Relaxed point defects in Zr5C3N2 (R-3m)

Each is one defect in a periodic cell, named by the atoms that it adds and removes. Nearby atoms may have rearranged, and its site needn't be the most stable one. Unless it was free, the lattice is the bulk crystal's, which may come from another functional.

One interstitial Ni atom (C21N14NiZr35), relaxed in r2SCAN with the lattice free:
71
Lattice="-8.286 -2.8704 0 14.9149 -2.8704 0 24.8581 -4.7839 13.5496" pbc="T T T"
Zr -4.963 -2.872 0.002
Zr 4.972 -2.872 0.01
Zr 8.283 -2.879 0.002
Zr 11.597 -2.866 0.002
C 4.976 -4.781 1.39
C 8.289 -4.782 1.393
C 11.597 -4.786 1.393
C 0.001 -1.916 1.379
C 3.318 -1.921 1.39
C 6.623 -1.915 1.39
C 9.946 -1.919 1.393
Zr 0.001 -3.853 2.64
Zr 13.238 -3.817 2.64
Zr 16.593 -3.817 2.64
Zr -3.306 -3.828 2.686
Zr 3.31 -3.823 2.686
Zr 6.627 -3.837 2.686
Zr 9.944 -3.829 2.683
N 13.255 -5.735 4.031
N 16.568 -5.75 4.031
N 14.924 -2.873 4.031
N 9.939 -5.746 4.059
N 4.972 -2.872 4.057
N 8.287 -2.866 4.059
N 11.607 -2.875 4.059
Zr 14.916 -4.786 5.159
Zr 4.97 -4.779 5.438
Zr 8.293 -4.768 5.44
Zr 11.583 -4.789 5.44
Zr 18.237 -4.787 5.438
Zr 21.54 -4.792 5.438
Zr 9.956 -1.93 5.44
C 14.922 -6.698 6.763
C 18.259 -6.73 6.75
C 21.556 -6.659 6.75
C 9.944 -3.829 6.769
C 13.257 -3.835 6.763
C 16.569 -3.825 6.763
C 19.846 -3.839 6.75
Ni 14.916 -4.786 7.461
Zr 26.547 -5.782 8.083
Zr 9.895 -5.75 8.083
Zr 19.887 -5.743 8.098
Zr 23.22 -5.697 8.083
Zr 21.553 -8.341 8.199
Zr 13.018 -5.872 8.199
Zr 16.805 -5.886 8.199
N 19.897 -7.652 9.501
N 26.491 -7.67 9.492
N 23.202 -7.627 9.492
N 14.916 -4.786 9.525
N 18.229 -4.797 9.501
N 21.536 -4.78 9.501
N 24.884 -4.801 9.492
Zr 24.859 -6.7 10.847
Zr 14.911 -6.683 10.875
Zr 18.259 -6.724 10.892
Zr 21.551 -6.662 10.892
Zr 28.19 -6.704 10.875
Zr 31.475 -6.712 10.875
Zr 34.766 -6.712 10.892
C 24.853 -8.614 12.154
C 28.173 -8.61 12.152
C 31.485 -8.615 12.152
C 19.887 -5.743 12.163
C 23.204 -5.737 12.154
C 26.52 -5.747 12.154
C 29.833 -5.744 12.152
Zr 23.202 -7.655 13.537
Zr 26.515 -7.656 13.537
Zr 24.859 -4.787 13.537
